Relaxed structures: Cmc21 MoP2(010) on I4/mcm Cr5B3(112)

6 cells of MoP2(010) on 2 of Cr5B3(112), with [100] along [11-1]; the film is strained by +2.1% and −1.3% in the plane and −0.1% along its normal. The learned potential PET-MAD placed the film on the substrate, for up to three pairs of terminations. DFT then relaxed up to 6 Å on each side of the interface, with the rest of the substrate held and the rest of the film rigid, and the same atoms of each slab alone.

The interface (48 B, 80 Cr, 36 Mo and 72 P atoms), relaxed in r2SCAN+rVV10:
236
Lattice="6.2281 0 0 0 15.2858 0 0 0 40.96" pbc="T T F"
B 4.266 1.076 6.544
B 4.266 2.751 6.543
B 4.266 8.719 6.544
B 4.266 10.394 6.543
Cr 2.36 1.913 6.644
Cr 2.36 9.556 6.644
B 1.188 0.098 6.784
Cr 0.005 1.912 6.833
B 1.188 3.731 6.787
B 1.188 7.741 6.784
Cr 0.005 9.555 6.833
B 1.188 11.374 6.787
B 4.806 5.733 7.261
B 4.806 13.376 7.261
Cr 3.174 4.392 7.392
Cr 3.174 7.074 7.394
Cr 3.174 12.035 7.392
Cr 3.174 14.717 7.394
Cr 0.836 5.734 7.623
Cr 0.836 13.377 7.623
Cr 5.489 3.856 7.876
Cr 5.489 7.611 7.874
Cr 5.489 11.499 7.876
Cr 5.489 15.254 7.874
Cr 3.937 1.911 8.523
Cr 3.937 9.554 8.523
Cr 1.57 0.623 8.781
Cr 1.569 3.197 8.78
Cr 1.57 8.266 8.781
Cr 1.569 10.84 8.78
B 6.052 1.911 8.882
B 6.052 9.554 8.882
Cr 4.668 5.732 9.413
Cr 4.668 13.375 9.413
B 3.522 3.832 9.54
B 0.379 4.83 9.527
B 0.379 6.633 9.526
B 3.522 7.633 9.54
B 3.522 11.475 9.54
B 0.379 12.473 9.527
B 0.379 14.276 9.526
B 3.522 15.276 9.54
Cr 2.344 5.733 9.694
Cr 2.344 13.376 9.694
B 0.915 1.911 10.307
B 0.915 9.554 10.307
Cr 5.463 0.575 10.416
Cr 5.462 3.245 10.417
Cr 5.463 8.218 10.416
Cr 5.462 10.888 10.417
Cr 3.075 1.912 10.669
Cr 3.075 9.555 10.669
Cr 1.541 3.83 11.076
Cr 1.541 7.636 11.077
Cr 1.541 11.473 11.076
Cr 1.541 15.278 11.077
Cr 0.034 5.732 11.467
Cr 0.034 13.375 11.467
Cr 3.847 4.422 11.684
Cr 3.847 7.042 11.684
Cr 3.847 12.065 11.684
Cr 3.847 14.685 11.684
B 2.157 5.732 11.854
B 2.157 13.375 11.854
Cr 0.771 1.911 12.415
Cr 0.771 9.554 12.415
B 5.825 0 12.567
B 2.711 1.009 12.567
B 2.711 2.813 12.567
B 5.825 3.821 12.567
B 5.825 7.643 12.567
B 2.711 8.652 12.567
B 2.711 10.456 12.567
B 5.825 11.464 12.567
Cr 4.649 1.915 12.729
Cr 4.653 9.549 12.714
B 3.267 5.728 13.276
B 3.265 13.379 13.277
Cr 1.578 12.068 13.448
Cr 1.577 4.428 13.46
Cr 1.579 7.036 13.451
Cr 1.575 14.681 13.452
Cr 5.392 5.734 13.688
Cr 5.386 13.386 13.679
Cr 3.899 11.466 14.038
Cr 3.883 0.003 14.074
Cr 3.895 3.826 14.074
Cr 3.899 7.631 14.059
Cr 2.363 1.923 14.494
Cr 2.368 9.539 14.47
Cr 6.188 0.599 14.74
Cr 6.203 3.226 14.738
Cr 6.19 8.233 14.718
Cr 6.188 10.846 14.692
B 4.511 9.535 14.845
B 4.509 1.913 14.873
Cr 3.096 5.746 15.402
Cr 3.09 13.373 15.421
B 1.909 0.012 15.585
B 1.916 3.839 15.633
B 5.053 4.845 15.615
B 5.058 6.627 15.641
B 1.92 7.64 15.587
B 1.895 11.443 15.595
B 5.059 12.476 15.58
B 5.057 14.28 15.605
Cr 0.742 13.365 15.748
Cr 0.749 5.737 15.782
B 5.567 1.913 16.349
B 5.57 9.546 16.317
Cr 3.885 10.876 16.312
Cr 3.886 0.591 16.402
Cr 3.9 3.264 16.358
Cr 3.894 8.218 16.381
Cr 1.484 1.925 16.744
Cr 1.431 9.536 16.672
Cr 0.017 3.786 17.104
Cr 0.061 11.426 17.092
Cr 0.034 0.06 17.152
Cr 6.179 7.664 17.208
Cr 4.684 13.402 17.463
Cr 4.673 5.665 17.553
Cr 2.273 14.664 17.598
Cr 2.315 6.982 17.668
Cr 2.276 12.11 17.668
Cr 2.325 4.577 17.754
B 0.531 5.718 17.913
B 0.508 13.361 17.9
P 4.368 11.314 18.411
P 4.444 3.39 18.629
P 4.354 8.03 18.622
P 4.461 0.037 18.688
P 1.294 8.605 18.79
P 1.3 2.945 18.889
P 1.685 13.394 19.444
Mo 2.953 1.621 19.908
Mo 6.01 1.587 19.985
Mo 6.135 6.731 19.968
Mo 6.141 11.85 20.011
Mo 2.975 6.641 20.089
P 1.449 4.812 20.228
P 4.474 9.677 20.242
P 4.554 4.81 20.281
Mo 3.006 11.662 20.315
P 1.359 9.974 20.39
P 1.41 15.185 20.466
P 4.517 2.14 21.776
P 1.41 2.187 21.816
P 1.393 7.274 21.844
P 4.572 7.267 21.84
P 4.603 12.476 21.866
P 1.364 12.41 22.024
Mo 2.981 4.105 22.079
Mo 6.098 4.118 22.056
Mo 2.973 9.174 22.118
Mo 6.067 9.186 22.106
Mo 2.977 14.287 22.176
Mo 6.102 14.3 22.185
P 1.428 0.573 23.321
P 4.529 0.578 23.284
P 1.415 5.648 23.276
P 4.543 5.643 23.283
P 1.398 10.712 23.347
P 4.537 10.779 23.26
P 2.975 3.122 24.416
P 6.089 3.122 24.416
P 2.975 8.217 24.416
P 6.089 8.217 24.416
P 2.975 13.313 24.416
P 6.089 13.313 24.416
Mo 1.417 1.585 25.597
Mo 4.531 1.585 25.597
Mo 1.417 6.68 25.597
Mo 4.531 6.68 25.597
Mo 1.417 11.775 25.597
Mo 4.531 11.775 25.597
P 2.973 4.749 25.86
P 6.087 4.749 25.86
P 2.973 9.845 25.86
P 6.087 9.845 25.86
P 2.973 14.94 25.86
P 6.087 14.94 25.86
P 2.974 2.2 27.43
P 6.088 2.2 27.43
P 2.974 7.295 27.43
P 6.088 7.295 27.43
P 2.974 12.39 27.43
P 6.088 12.39 27.43
Mo 1.416 4.127 27.691
Mo 4.53 4.127 27.691
Mo 1.416 9.223 27.691
Mo 4.53 9.223 27.691
Mo 1.416 14.318 27.691
Mo 4.53 14.318 27.691
P 2.975 0.574 28.871
P 6.089 0.574 28.871
P 2.975 5.669 28.871
P 6.089 5.669 28.871
P 2.975 10.764 28.871
P 6.089 10.764 28.871
P 1.413 3.097 29.985
P 4.527 3.097 29.985
P 1.413 8.192 29.985
P 4.527 8.192 29.985
P 1.413 13.287 29.985
P 4.527 13.287 29.985
Mo 2.972 1.576 31.174
Mo 6.086 1.576 31.174
Mo 2.972 6.671 31.174
Mo 6.086 6.671 31.174
Mo 2.972 11.766 31.174
Mo 6.086 11.766 31.174
P 1.417 4.726 31.403
P 4.531 4.726 31.403
P 1.417 9.821 31.403
P 4.531 9.821 31.403
P 1.417 14.916 31.403
P 4.531 14.916 31.403
P 1.416 2.183 33.089
P 4.53 2.183 33.089
Mo 2.973 4.133 33.141
Mo 6.087 4.133 33.141
P 1.416 7.278 33.089
P 4.53 7.278 33.089
Mo 2.973 9.229 33.141
Mo 6.087 9.229 33.141
P 1.416 12.373 33.089
P 4.53 12.373 33.089
Mo 2.973 14.324 33.141
Mo 6.087 14.324 33.141
P 1.415 0.467 34.465
P 4.529 0.467 34.465
P 1.415 5.563 34.465
P 4.529 5.563 34.465
P 1.415 10.658 34.465
P 4.529 10.658 34.465

The strained slab of Cmc21 MoP2(010) alone (36 Mo and 72 P atoms), relaxed in r2SCAN+rVV10:
108
Lattice="6.2281 0 0 0 15.2858 0 0 0 28.8" pbc="T T F"
P 1.399 3.03 6.619
P 4.513 3.03 6.619
P 1.399 8.125 6.619
P 4.513 8.125 6.619
P 1.399 13.22 6.619
P 4.513 13.22 6.619
Mo 2.957 1.601 7.858
Mo 6.071 1.601 7.858
Mo 2.956 6.697 7.858
Mo 6.071 6.697 7.858
Mo 2.956 11.792 7.858
Mo 6.071 11.792 7.858
P 1.399 4.733 8.017
P 4.513 4.733 8.017
P 1.399 9.829 8.017
P 4.513 9.829 8.017
P 1.399 14.924 8.017
P 4.513 14.924 8.017
P 1.399 2.175 9.637
P 4.513 2.175 9.637
P 1.399 7.27 9.637
P 4.513 7.27 9.637
P 1.399 12.365 9.637
P 4.513 12.365 9.637
Mo 2.956 4.119 9.85
Mo 6.071 4.119 9.85
Mo 2.956 9.214 9.85
Mo 6.071 9.214 9.85
Mo 2.956 14.309 9.85
Mo 6.071 14.309 9.85
P 1.399 0.559 11.063
P 4.513 0.559 11.063
P 1.399 5.654 11.063
P 4.513 5.654 11.063
P 1.399 10.749 11.063
P 4.513 10.749 11.063
P 2.958 3.119 12.171
P 6.072 3.119 12.171
P 2.958 8.214 12.171
P 6.072 8.214 12.171
P 2.958 13.309 12.171
P 6.072 13.309 12.171
Mo 1.4 1.582 13.352
Mo 4.514 1.582 13.352
Mo 1.4 6.677 13.352
Mo 4.514 6.677 13.352
Mo 1.4 11.772 13.352
Mo 4.514 11.772 13.352
P 2.955 4.746 13.615
P 6.069 4.746 13.615
P 2.955 9.841 13.615
P 6.069 9.841 13.615
P 2.955 14.937 13.615
P 6.069 14.937 13.615
P 2.956 2.197 15.184
P 6.07 2.197 15.184
P 2.956 7.292 15.184
P 6.07 7.292 15.184
P 2.956 12.387 15.184
P 6.07 12.387 15.184
Mo 1.399 4.124 15.446
Mo 4.513 4.124 15.446
Mo 1.399 9.22 15.446
Mo 4.513 9.22 15.446
Mo 1.399 14.315 15.446
Mo 4.513 14.315 15.446
P 2.958 0.571 16.626
P 6.072 0.571 16.626
P 2.958 5.666 16.626
P 6.072 5.666 16.626
P 2.958 10.761 16.626
P 6.072 10.761 16.626
P 1.396 3.094 17.739
P 4.51 3.094 17.739
P 1.396 8.189 17.739
P 4.51 8.189 17.739
P 1.396 13.284 17.739
P 4.51 13.284 17.739
Mo 2.955 1.573 18.928
Mo 6.069 1.573 18.928
Mo 2.955 6.668 18.928
Mo 6.069 6.668 18.928
Mo 2.955 11.763 18.928
Mo 6.069 11.763 18.928
P 1.4 4.722 19.158
P 4.514 4.722 19.158
P 1.4 9.818 19.158
P 4.514 9.818 19.158
P 1.4 14.913 19.158
P 4.514 14.913 19.158
P 1.399 2.179 20.844
P 4.513 2.179 20.844
P 1.399 7.275 20.844
P 4.513 7.275 20.844
P 1.399 12.37 20.844
P 4.513 12.37 20.844
Mo 2.955 4.13 20.896
Mo 6.07 4.13 20.896
Mo 2.955 9.226 20.896
Mo 6.07 9.226 20.896
Mo 2.955 14.321 20.896
Mo 6.07 14.321 20.896
P 1.398 0.464 22.22
P 4.512 0.464 22.22
P 1.398 5.559 22.22
P 4.512 5.559 22.22
P 1.398 10.655 22.22
P 4.512 10.655 22.22

The interface (48 B, 80 Cr, 36 Mo and 72 P atoms), relaxed in r2SCAN+rVV10:
236
Lattice="6.2281 0 0 0 15.2858 0 0 0 43.2" pbc="T T F"
Cr 1.648 5.732 7.613
Cr 1.648 13.375 7.613
Cr 5.505 4.448 7.691
B 3.849 5.733 7.698
Cr 5.503 7.016 7.693
Cr 5.505 12.091 7.691
B 3.849 13.376 7.698
Cr 5.503 14.659 7.693
B 4.306 1.051 8.318
B 4.309 2.771 8.317
B 4.306 8.694 8.318
B 4.309 10.414 8.317
B 1.113 0.047 8.475
Cr 2.353 1.911 8.546
B 1.112 3.775 8.476
B 1.113 7.689 8.475
Cr 2.353 9.554 8.546
B 1.112 11.418 8.476
Cr 0.001 1.911 8.627
Cr 0.001 9.554 8.627
Cr 3.136 4.359 9.135
Cr 3.136 7.106 9.137
Cr 3.136 12.002 9.135
Cr 3.136 14.749 9.137
B 4.806 5.731 9.155
B 4.806 13.374 9.155
Cr 0.792 5.732 9.511
Cr 0.792 13.376 9.511
Cr 5.45 0.008 9.877
Cr 5.45 3.815 9.881
Cr 5.45 7.651 9.877
Cr 5.45 11.457 9.881
Cr 3.948 1.912 10.32
Cr 3.948 9.555 10.32
Cr 1.524 0.603 10.571
Cr 1.525 3.218 10.571
Cr 1.524 8.246 10.571
Cr 1.525 10.861 10.571
B 6.057 1.911 10.725
B 6.057 9.554 10.725
Cr 4.658 5.732 11.269
Cr 4.658 13.375 11.269
B 3.5 3.825 11.379
B 0.371 4.826 11.423
B 0.37 6.637 11.423
B 3.501 7.64 11.378
B 3.5 11.468 11.379
B 0.371 12.469 11.423
B 0.37 14.28 11.423
B 3.501 15.283 11.378
Cr 2.323 5.733 11.56
Cr 2.323 13.376 11.56
B 0.923 1.911 12.14
B 0.923 9.554 12.14
Cr 5.458 0.601 12.298
Cr 5.458 3.221 12.298
Cr 5.458 8.243 12.298
Cr 5.458 10.864 12.298
Cr 3.043 1.911 12.515
Cr 3.043 9.554 12.515
Cr 1.539 0 12.924
Cr 1.539 3.821 12.924
Cr 1.539 7.643 12.924
Cr 1.539 11.464 12.924
Cr 0.034 5.732 13.333
Cr 0.034 13.375 13.333
Cr 3.847 4.422 13.55
Cr 3.847 7.042 13.55
Cr 3.847 12.065 13.55
Cr 3.847 14.685 13.55
B 2.157 5.732 13.72
B 2.157 13.375 13.72
Cr 0.766 1.898 14.298
Cr 0.761 9.553 14.281
B 2.715 0.999 14.448
B 2.718 2.8 14.44
B 5.817 3.82 14.44
B 5.814 7.634 14.43
B 2.717 8.642 14.418
B 2.714 10.455 14.417
B 5.815 11.475 14.431
B 5.821 15.28 14.468
Cr 4.65 1.899 14.613
Cr 4.647 9.55 14.579
B 3.253 5.729 15.124
B 3.262 13.382 15.156
Cr 1.564 4.396 15.272
Cr 1.545 7.05 15.274
Cr 1.56 12.066 15.264
Cr 1.566 14.683 15.316
Cr 5.384 5.724 15.561
Cr 5.378 13.383 15.583
Cr 3.879 11.464 15.946
Cr 3.881 3.825 15.963
Cr 3.871 7.624 15.97
Cr 3.89 15.281 15.999
Cr 2.353 9.54 16.307
Cr 2.359 1.887 16.366
Cr 6.13 10.851 16.54
Cr 6.169 3.197 16.595
Cr 6.151 8.242 16.555
Cr 6.181 0.574 16.658
B 4.493 1.916 16.814
B 4.468 9.53 16.774
Cr 3.1 5.741 17.196
B 1.972 3.844 17.339
B 1.93 11.463 17.263
Cr 3.094 13.377 17.297
Cr 0.728 5.738 17.398
B 1.949 7.608 17.371
B 5.032 12.475 17.515
Cr 0.738 13.334 17.54
B 1.911 15.233 17.461
B 5.004 4.862 17.569
B 5.013 6.614 17.636
B 5.07 14.25 17.613
B 5.553 9.546 18.237
Cr 3.85 0.59 18.319
B 5.576 1.854 18.33
Cr 1.405 9.663 18.335
Cr 3.858 10.909 18.262
Cr 3.897 3.244 18.387
Cr 3.88 8.243 18.378
Cr 1.488 1.799 18.545
Cr 0.258 3.855 18.759
Cr 0.292 7.59 18.871
Cr 6.163 11.497 18.992
P 2.138 12.19 19.181
Cr 0.106 15.205 19.21
P 4.219 14.066 19.523
P 2.197 3.716 19.901
P 2.159 8.643 20.139
P 5.113 8.701 20.23
P 5.002 3.662 20.32
P 1.863 0.152 20.993
Mo 3.742 12.255 21.071
Mo 3.575 2.03 21.199
Mo 0.497 2.16 21.217
Mo 0.647 12.301 21.245
P 5.29 0.236 21.345
P 2.1 5.284 21.445
Mo 0.54 7.172 21.381
Mo 3.649 7.215 21.373
P 5.308 10.503 21.365
P 5.18 5.364 21.533
P 2.144 10.402 21.478
P 2.069 2.682 22.976
P 5.152 2.698 23.018
P 2.215 12.965 22.955
P 5.249 12.965 22.954
P 2.122 7.853 23.114
P 5.21 7.865 23.107
Mo 3.683 14.852 23.134
Mo 0.565 14.878 23.196
Mo 0.533 4.639 23.255
Mo 3.635 4.66 23.289
Mo 0.57 9.778 23.261
Mo 3.693 9.757 23.289
P 2.132 1.083 24.411
P 5.221 1.07 24.436
P 2.142 11.34 24.422
P 5.227 11.341 24.42
P 2.09 6.189 24.476
P 5.21 6.201 24.477
P 0.558 3.677 25.56
P 3.672 3.677 25.56
P 0.558 8.772 25.56
P 3.672 8.772 25.56
P 0.558 13.867 25.56
P 3.672 13.867 25.56
Mo 2.114 2.139 26.741
Mo 5.228 2.139 26.741
Mo 2.114 7.234 26.741
Mo 5.228 7.234 26.741
Mo 2.114 12.33 26.741
Mo 5.228 12.33 26.741
P 0.555 0.208 27.004
P 3.669 0.208 27.004
P 0.555 5.304 27.004
P 3.669 5.304 27.004
P 0.555 10.399 27.004
P 3.669 10.399 27.004
P 0.556 2.754 28.573
P 3.67 2.754 28.573
P 0.556 7.85 28.573
P 3.67 7.85 28.573
P 0.556 12.945 28.573
P 3.67 12.945 28.573
Mo 2.112 4.682 28.834
Mo 5.226 4.682 28.834
Mo 2.112 9.777 28.834
Mo 5.226 9.777 28.834
Mo 2.112 14.872 28.834
Mo 5.226 14.872 28.834
P 0.558 1.128 30.014
P 3.672 1.128 30.014
P 0.558 6.224 30.014
P 3.672 6.224 30.014
P 0.558 11.319 30.014
P 3.672 11.319 30.014
P 2.11 3.651 31.128
P 5.224 3.651 31.128
P 2.11 8.746 31.128
P 5.224 8.746 31.128
P 2.11 13.842 31.128
P 5.224 13.842 31.128
Mo 0.555 2.13 32.317
Mo 3.669 2.13 32.317
Mo 0.555 7.225 32.317
Mo 3.669 7.225 32.317
Mo 0.555 12.321 32.317
Mo 3.669 12.321 32.317
P 2.113 0.185 32.547
P 5.227 0.185 32.547
P 2.113 5.28 32.547
P 5.227 5.28 32.547
P 2.113 10.375 32.547
P 5.227 10.375 32.547
P 2.113 2.737 34.233
P 5.227 2.737 34.233
P 2.113 7.832 34.233
P 5.227 7.832 34.233
P 2.113 12.928 34.233
P 5.227 12.928 34.233
Mo 0.555 4.688 34.285
Mo 3.669 4.688 34.285
Mo 0.555 9.783 34.285
Mo 3.669 9.783 34.285
Mo 0.555 14.878 34.285
Mo 3.669 14.878 34.285
P 2.112 1.022 35.608
P 5.226 1.022 35.608
P 2.112 6.117 35.608
P 5.226 6.117 35.608
P 2.112 11.213 35.608
P 5.226 11.213 35.608

The interface (48 B, 80 Cr, 36 Mo and 72 P atoms), relaxed in r2SCAN+rVV10:
236
Lattice="6.2281 0 0 0 15.2858 0 0 0 43.2" pbc="T T F"
B 2.558 1.91 7.589
B 2.558 9.553 7.589
Cr 0.762 0.754 7.952
Cr 0.762 3.066 7.952
Cr 0.762 8.397 7.952
Cr 0.762 10.709 7.952
Cr 4.696 1.914 8.088
Cr 4.696 9.557 8.088
Cr 2.989 0.036 8.45
Cr 2.985 3.787 8.452
Cr 2.989 7.679 8.45
Cr 2.985 11.43 8.452
Cr 1.564 5.731 8.854
Cr 1.564 13.374 8.854
B 3.757 5.733 9.032
B 3.757 13.376 9.032
Cr 5.437 4.384 9.075
Cr 5.438 7.082 9.072
Cr 5.437 12.027 9.075
Cr 5.438 14.725 9.072
Cr 2.357 1.91 9.77
Cr 2.357 9.553 9.77
B 1.153 0.01 9.936
B 4.277 1.006 9.919
B 4.276 2.817 9.919
B 1.153 3.811 9.934
B 1.153 7.653 9.936
B 4.277 8.648 9.919
B 4.276 10.46 9.919
B 1.153 11.453 9.934
Cr 6.21 1.912 10.111
Cr 6.21 9.555 10.111
B 4.809 5.733 10.594
B 4.809 13.376 10.594
Cr 3.122 4.441 10.758
Cr 3.122 7.024 10.759
Cr 3.122 12.084 10.758
Cr 3.122 14.667 10.759
Cr 0.743 5.733 10.988
Cr 0.743 13.376 10.988
Cr 5.431 3.829 11.413
Cr 5.431 7.638 11.412
Cr 5.431 11.472 11.413
Cr 5.431 15.281 11.412
Cr 3.929 1.911 11.826
Cr 3.929 9.554 11.826
Cr 1.514 0.599 12.042
Cr 1.515 3.222 12.043
Cr 1.514 8.242 12.042
Cr 1.515 10.864 12.043
B 6.048 1.911 12.223
B 6.048 9.554 12.223
Cr 4.654 5.732 12.762
Cr 4.654 13.375 12.762
B 3.48 0 12.914
B 3.48 3.821 12.914
B 0.366 4.83 12.914
B 0.366 6.634 12.914
B 3.48 7.643 12.914
B 3.48 11.464 12.914
B 0.366 12.473 12.914
B 0.366 14.277 12.914
Cr 2.307 5.732 13.066
Cr 2.307 13.375 13.066
B 0.92 1.911 13.626
B 0.92 9.554 13.626
Cr 5.458 0.601 13.797
Cr 5.458 3.221 13.797
Cr 5.458 8.243 13.797
Cr 5.458 10.864 13.797
Cr 3.043 1.911 14.014
Cr 3.043 9.554 14.014
Cr 1.526 0.006 14.422
Cr 1.529 3.821 14.427
Cr 1.546 7.646 14.403
Cr 1.536 11.461 14.405
Cr 0.028 5.736 14.83
Cr 0.016 13.38 14.819
Cr 3.844 4.403 15.074
Cr 3.846 7.06 15.063
Cr 3.841 12.046 15.058
Cr 3.848 14.718 15.076
B 2.152 5.733 15.213
B 2.162 13.385 15.189
Cr 0.766 1.905 15.779
Cr 0.741 9.544 15.771
B 5.811 3.823 15.934
B 5.802 11.46 15.931
B 5.819 15.281 15.936
B 2.705 1.012 15.965
B 2.696 2.812 15.956
B 5.808 7.664 15.953
B 2.684 8.661 15.962
B 2.684 10.437 15.96
Cr 4.641 1.889 16.058
Cr 4.622 9.564 16.093
B 3.265 5.737 16.596
B 3.273 13.39 16.587
Cr 1.555 12.071 16.708
Cr 1.549 4.44 16.804
Cr 1.541 7.051 16.779
Cr 1.563 14.668 16.766
Cr 5.39 5.761 17.013
Cr 5.372 13.357 17.031
Cr 3.902 3.814 17.476
Cr 3.904 7.668 17.461
Cr 3.878 11.455 17.468
Cr 3.849 0.036 17.579
Cr 2.332 1.936 17.85
Cr 2.317 9.554 17.93
Cr 6.126 0.6 18.026
Cr 6.134 3.192 18.021
Cr 6.181 10.831 18.014
Cr 6.116 8.26 18.102
B 4.485 1.927 18.224
B 4.437 9.601 18.305
Cr 3.146 5.744 18.617
Cr 3.119 13.226 18.624
B 1.942 11.512 18.738
B 2.04 7.572 18.77
Cr 0.727 13.225 18.838
B 1.919 15.206 18.769
B 2.026 3.881 18.925
B 5.089 4.914 18.95
B 5.036 6.689 18.999
B 5.07 12.382 18.992
B 5.04 14.223 19.073
Cr 0.728 5.971 19.178
P 0.568 9.629 19.964
P 0.411 3.993 20.075
P 3.736 9.499 20.101
P 0.369 15.044 20.083
P 3.41 14.809 20.18
P 3.605 4.417 20.373
Mo 5.31 7.941 21.204
Mo 2.098 8.008 21.189
Mo 5.193 13.171 21.237
Mo 2.133 13.053 21.296
Mo 2.12 2.894 21.486
Mo 5.178 2.899 21.494
P 0.63 6.061 21.509
P 0.528 11.214 21.495
P 3.664 11.207 21.472
P 3.651 1.061 21.632
P 3.684 6.148 21.619
P 0.561 1.063 21.729
P 0.562 8.629 23.034
P 3.681 8.62 23.013
P 0.54 13.681 23.065
P 3.674 13.684 23.106
P 0.54 3.532 23.21
P 3.651 3.562 23.244
Mo 2.112 10.545 23.327
Mo 5.225 10.549 23.311
Mo 2.113 0.333 23.406
Mo 5.207 0.341 23.403
Mo 2.115 5.498 23.376
Mo 5.252 5.481 23.37
P 0.554 7.045 24.537
P 3.68 7.049 24.539
P 0.551 12.085 24.533
P 0.549 1.885 24.612
P 3.664 1.89 24.611
P 3.669 12.072 24.552
P 2.111 4.455 25.68
P 5.225 4.455 25.68
P 2.111 9.55 25.68
P 5.225 9.55 25.68
P 2.111 14.646 25.68
P 5.225 14.646 25.68
Mo 0.553 2.918 26.862
Mo 3.667 2.918 26.862
Mo 0.553 8.013 26.862
Mo 3.667 8.013 26.862
Mo 0.553 13.108 26.862
Mo 3.667 13.108 26.862
P 2.108 0.987 27.125
P 5.223 0.987 27.125
P 2.108 6.082 27.125
P 5.223 6.082 27.125
P 2.108 11.178 27.125
P 5.223 11.178 27.125
P 2.109 3.533 28.694
P 5.223 3.533 28.694
P 2.109 8.628 28.694
P 5.223 8.628 28.694
P 2.109 13.723 28.694
P 5.223 13.723 28.694
Mo 0.552 0.365 28.955
Mo 3.666 0.365 28.955
Mo 0.552 5.46 28.955
Mo 3.666 5.46 28.955
Mo 0.552 10.556 28.955
Mo 3.666 10.556 28.955
P 2.111 1.907 30.135
P 5.225 1.907 30.135
P 2.111 7.002 30.135
P 5.225 7.002 30.135
P 2.111 12.098 30.135
P 5.225 12.098 30.135
P 0.549 4.43 31.249
P 3.663 4.43 31.249
P 0.549 9.525 31.249
P 3.663 9.525 31.249
P 0.549 14.62 31.249
P 3.663 14.62 31.249
Mo 2.108 2.909 32.438
Mo 5.222 2.909 32.438
Mo 2.108 8.004 32.438
Mo 5.222 8.004 32.438
Mo 2.108 13.099 32.438
Mo 5.222 13.099 32.438
P 0.553 0.963 32.667
P 3.667 0.963 32.667
P 0.553 6.059 32.667
P 3.667 6.059 32.667
P 0.553 11.154 32.667
P 3.667 11.154 32.667
Mo 2.109 0.371 34.405
Mo 5.223 0.371 34.405
P 0.552 3.516 34.353
P 3.666 3.516 34.353
Mo 2.109 5.466 34.405
Mo 5.223 5.466 34.405
P 0.552 8.611 34.353
P 3.666 8.611 34.353
Mo 2.109 10.562 34.405
Mo 5.223 10.562 34.405
P 0.552 13.706 34.353
P 3.666 13.706 34.353
P 0.551 1.8 35.729
P 3.665 1.8 35.729
P 0.551 6.896 35.729
P 3.665 6.896 35.729
P 0.551 11.991 35.729
P 3.665 11.991 35.729
